Relaxed structures: P21/m V2O5(001) on C2/c BeP2(11-1)

3 cells of V2O5(001) on 1 of BeP2(11-1), with [110] along [1-10]; the film is strained by −0.3% and −1.9% in the plane and +1.6% along its normal. The learned potential PET-MAD placed the film on the substrate, for up to three pairs of terminations. DFT then relaxed up to 6 Å on each side of the interface, with the rest of the substrate held and the rest of the film rigid, and the same atoms of each slab alone.

The interface (32 Be, 90 O, 64 P and 36 V atoms), relaxed in r2SCAN+rVV10:
222
Lattice="7.0808 0 0 1.7658 9.1928 0 0 0 57.6" pbc="T T F"
P 1.739 4.027 6.788
P 3.469 7.071 6.787
P 7.106 7.099 6.794
Be 5.292 4.128 7.391
Be 3.501 0.932 7.481
Be 7.073 0.927 7.479
P 5.293 6.181 7.621
P 3.48 3.045 7.691
P 7.097 3.03 7.699
Be 1.745 6.035 7.657
P 3.515 9.047 7.689
P 7.053 9.081 7.706
P 1.749 6.077 9.812
Be 5.301 6.108 9.787
P 7.097 3.016 9.93
P 3.505 3.058 9.917
P 3.511 9.157 9.942
P 7.094 9.173 9.948
Be 1.784 2.047 10.596
Be 5.279 2.079 10.562
P 3.555 5.124 10.638
P 7.039 5.095 10.642
Be 1.755 8.046 10.635
P 5.307 8.082 10.621
P 5.339 2.023 12.747
P 1.733 2.005 12.757
Be 3.51 5.045 12.816
Be 7.092 5.029 12.829
P 1.753 8.181 12.781
Be 5.305 8.224 12.755
P 3.541 1.017 13.509
P 1.775 4.064 13.515
P 5.287 4.091 13.496
P 3.56 7.128 13.464
P 7.04 7.112 13.478
Be 7.072 0.971 13.553
Be 3.538 1.037 15.622
P 7.069 0.992 15.666
P 1.735 4.074 15.711
P 5.336 4.089 15.697
P 3.52 7.138 15.66
P 7.089 7.11 15.679
Be 5.284 6.173 16.346
P 1.796 0.003 16.418
P 3.542 3.021 16.394
Be 7.071 2.977 16.42
Be 1.785 6.157 16.359
P 7.037 9.178 16.428
Be 3.54 3.126 18.532
P 1.733 6.1 18.534
P 5.339 6.117 18.524
P 7.069 3.082 18.558
Be 3.511 9.139 18.593
Be 7.093 9.123 18.606
P 1.795 2.029 19.241
P 5.274 2.014 19.255
P 3.542 5.111 19.286
Be 7.072 5.065 19.331
P 1.776 8.158 19.292
P 5.288 8.185 19.273
P 1.755 2.039 21.437
Be 3.539 5.132 21.399
P 7.07 5.086 21.443
P 5.323 2.012 21.456
P 1.736 8.168 21.488
P 5.337 8.183 21.474
Be 3.519 1.074 22.123
Be 7.1 1.058 22.136
P 1.797 4.098 22.195
P 5.272 4.08 22.205
P 3.542 7.115 22.171
Be 7.071 7.072 22.197
P 3.575 1.013 24.303
P 7.048 0.983 24.304
Be 3.541 7.234 24.314
P 7.049 7.174 24.347
Be 1.742 4.025 24.361
Be 5.322 4.01 24.375
P 3.519 3.086 25.039
P 1.79 6.12 25.017
P 5.251 6.085 25.02
P 1.779 0.015 25.114
P 7.084 3.046 25.051
Be 7.075 9.163 25.119
P 3.521 3.073 27.235
P 1.77 6.134 27.232
P 5.277 6.181 27.241
P 5.227 0.004 27.25
Be 1.85 0.131 27.256
P 7.091 3.034 27.255
Be 7.05 5.136 27.53
P 1.797 8.266 27.872
Be 5.29 2.033 27.998
Be 3.541 5.128 27.957
P 1.784 2.088 28.142
P 5.265 8.169 28.137
O 3.474 5.084 29.52
O 1.729 8.093 29.46
O 5.247 2.059 29.551
O 6.884 7.011 30.943
O 3.335 0.921 30.96
O 1.542 3.99 30.959
V 4.883 1.822 31.141
V 3.098 4.861 31.116
V 8.38 7.905 31.174
O 5.802 0.28 31.635
O 4.016 3.366 31.663
O 2.269 6.427 31.658
O 2.957 8.873 31.828
O 6.493 2.737 31.882
O 4.725 5.795 31.858
V 2.498 0.43 32.431
V 0.73 3.495 32.458
V 6.022 6.549 32.466
O 1.918 2.138 32.849
O 5.456 8.261 32.827
O 7.223 5.201 32.854
O 4.369 1.51 33.248
O 7.918 7.646 33.188
O 2.583 4.572 33.254
V 5.476 0.12 33.767
V 3.703 3.174 33.78
V 1.939 6.23 33.775
O 6.823 0.882 34.294
O 5.043 3.95 34.305
O 3.273 7.013 34.301
O 2.22 0.257 34.497
O 7.526 3.328 34.508
O 5.744 6.389 34.486
V 1.289 1.755 35.112
V 6.593 4.819 35.111
V 4.818 7.888 35.11
O 2.916 2.717 35.198
O 1.13 5.811 35.189
O 6.466 8.83 35.179
O 1.006 1.563 36.631
O 5.229 2.124 36.63
O 6.315 4.628 36.631
O 3.457 5.189 36.63
O 4.543 7.692 36.631
O 1.685 8.253 36.63
O 3.355 0.946 38.047
O 1.583 4.01 38.047
O 6.892 7.074 38.047
V 4.939 1.907 38.164
V 3.167 4.971 38.164
V 8.476 8.035 38.164
O 5.838 0.339 38.771
O 4.067 3.403 38.771
O 2.295 6.467 38.771
O 6.567 2.728 38.944
O 4.796 5.792 38.944
O 3.024 8.857 38.944
V 2.543 0.505 39.496
V 0.771 3.569 39.496
V 6.081 6.634 39.496
O 1.912 2.176 39.978
O 7.222 5.24 39.978
O 5.45 8.305 39.978
O 4.346 1.526 40.386
O 2.574 4.59 40.386
O 7.883 7.654 40.386
V 5.492 0.134 40.87
V 3.72 3.198 40.87
V 1.949 6.262 40.87
O 6.772 0.979 41.423
O 5.001 4.043 41.423
O 3.229 7.107 41.423
O 2.193 0.301 41.6
O 7.502 3.365 41.6
O 5.731 6.43 41.6
V 1.325 1.796 42.206
V 6.634 4.86 42.206
V 4.862 7.925 42.206
O 2.909 2.759 42.32
O 1.137 5.823 42.32
O 6.446 8.887 42.32
O 1.038 1.582 43.74
O 5.26 2.143 43.739
O 6.347 4.646 43.74
O 3.488 5.207 43.739
O 4.575 7.71 43.74
O 1.717 8.271 43.739
O 3.386 0.964 45.156
O 1.615 4.028 45.156
O 6.924 7.093 45.156
V 4.961 1.935 45.258
V 3.189 4.999 45.258
V 8.498 8.064 45.258
O 5.866 0.373 45.854
O 4.094 3.438 45.854
O 2.323 6.502 45.854
O 6.568 2.797 46.077
O 4.796 5.861 46.077
O 3.025 8.925 46.077
V 2.59 0.501 46.601
V 0.818 3.565 46.601
V 6.127 6.629 46.601
O 1.957 2.184 47.071
O 7.266 5.248 47.071
O 5.494 8.313 47.071
O 4.383 1.553 47.509
O 2.611 4.617 47.509
O 7.92 7.682 47.509
V 5.515 0.167 47.991
V 3.743 3.231 47.991
V 1.971 6.296 47.991
O 6.847 0.933 48.518
O 5.076 3.997 48.518
O 3.304 7.061 48.518
O 2.241 0.305 48.721
O 7.55 3.369 48.721
O 5.778 6.433 48.721
V 1.362 1.816 49.326
V 6.671 4.88 49.326
V 4.9 7.945 49.326
O 2.96 2.776 49.44
O 1.188 5.841 49.44
O 6.497 8.905 49.44
O 1.019 1.605 50.828
O 6.328 4.67 50.828
O 4.556 7.734 50.828

The strained slab of P21/m V2O5(001) alone (90 O and 36 V atoms), relaxed in r2SCAN+rVV10:
126
Lattice="7.0808 0 0 1.7658 9.1928 0 0 0 34.56" pbc="T T F"
O 5.281 2.074 6.653
O 3.51 5.138 6.653
O 1.738 8.203 6.653
O 3.315 0.925 8.039
O 1.543 3.989 8.039
O 6.852 7.053 8.039
V 4.922 1.864 8.152
V 3.15 4.928 8.152
V 8.459 7.993 8.152
O 5.807 0.327 8.758
O 4.035 3.391 8.758
O 2.263 6.455 8.758
O 6.504 2.767 8.964
O 4.732 5.831 8.964
O 2.96 8.896 8.964
V 2.53 0.47 9.493
V 0.758 3.534 9.493
V 6.067 6.598 9.493
O 1.901 2.15 9.968
O 7.21 5.215 9.968
O 5.439 8.279 9.968
O 4.32 1.513 10.39
O 2.549 4.577 10.39
O 7.858 7.641 10.39
V 5.469 0.134 10.865
V 3.697 3.199 10.865
V 1.925 6.263 10.865
O 6.801 0.902 11.397
O 5.029 3.966 11.397
O 3.257 7.031 11.397
O 2.194 0.264 11.605
O 7.502 3.329 11.605
O 5.731 6.393 11.605
V 1.321 1.77 12.208
V 6.63 4.834 12.208
V 4.859 7.898 12.208
O 2.901 2.739 12.313
O 1.129 5.803 12.313
O 6.438 8.867 12.313
O 1.015 1.554 13.724
O 5.238 2.115 13.723
O 6.324 4.619 13.724
O 3.466 5.179 13.723
O 4.553 7.683 13.724
O 1.694 8.244 13.723
O 3.364 0.936 15.139
O 1.592 4.001 15.139
O 6.902 7.065 15.139
V 4.948 1.898 15.256
V 3.176 4.962 15.256
V 8.485 8.026 15.256
O 5.848 0.33 15.864
O 4.076 3.394 15.864
O 2.304 6.458 15.864
O 6.577 2.719 16.036
O 4.805 5.783 16.036
O 3.033 8.847 16.036
V 2.552 0.496 16.589
V 0.781 3.56 16.589
V 6.09 6.624 16.589
O 1.922 2.167 17.071
O 7.231 5.231 17.071
O 5.459 8.295 17.071
O 4.355 1.516 17.478
O 2.583 4.58 17.478
O 7.892 7.645 17.478
V 5.501 0.124 17.963
V 3.729 3.189 17.963
V 1.958 6.253 17.963
O 6.782 0.97 18.516
O 5.01 4.034 18.516
O 3.238 7.098 18.516
O 2.202 0.292 18.693
O 7.511 3.356 18.693
O 5.74 6.42 18.693
V 1.334 1.787 19.298
V 6.643 4.851 19.298
V 4.872 7.915 19.298
O 2.918 2.75 19.413
O 1.146 5.814 19.413
O 6.455 8.878 19.413
O 1.047 1.572 20.833
O 5.269 2.133 20.831
O 6.356 4.637 20.833
O 3.498 5.198 20.831
O 4.584 7.701 20.833
O 1.726 8.262 20.831
O 3.396 0.955 22.248
O 1.624 4.019 22.248
O 6.933 7.083 22.248
V 4.97 1.926 22.351
V 3.198 4.99 22.351
V 8.507 8.054 22.351
O 5.875 0.364 22.947
O 4.104 3.428 22.947
O 2.332 6.493 22.947
O 6.577 2.788 23.17
O 4.805 5.852 23.17
O 3.034 8.916 23.17
V 2.599 0.491 23.693
V 0.827 3.556 23.693
V 6.136 6.62 23.693
O 1.966 2.175 24.164
O 7.275 5.239 24.164
O 5.503 8.303 24.164
O 4.392 1.544 24.601
O 2.62 4.608 24.601
O 7.929 7.673 24.601
V 5.524 0.158 25.084
V 3.752 3.222 25.084
V 1.981 6.287 25.084
O 6.856 0.923 25.611
O 5.085 3.988 25.611
O 3.313 7.052 25.611
O 2.25 0.295 25.814
O 7.559 3.36 25.814
O 5.787 6.424 25.814
V 1.371 1.807 26.419
V 6.681 4.871 26.419
V 4.909 7.935 26.419
O 2.969 2.767 26.532
O 1.197 5.831 26.532
O 6.506 8.896 26.532
O 1.028 1.596 27.921
O 6.337 4.66 27.921
O 4.566 7.725 27.921
